Relaxed crystal structures

Cd2OS (I-42d), relaxed in r2SCAN+rVV10:
{"group": "I-42d", "cell": {"a": 5.454, "c": 10.759}, "sites": [["Cd", "8d", 0.1971, 0.25, 0.125], ["O", "4a", 0, 0, 0], ["S", "4b", 0, 0, 0.5]]}

Cd2OS (Pna21), relaxed in r2SCAN+rVV10:
{"group": "Pna2_1", "cell": {"a": 6.733, "b": 7.638, "c": 6.219}, "sites": [["Cd", "4a", 0.3895, 0.1471, 0.897], ["Cd", "4a", 0.0482, 0.1052, 0.3376], ["O", "4a", 0.0761, 0.1289, -0.0119], ["S", "4a", 0.3969, 0.118, 0.4882]]}
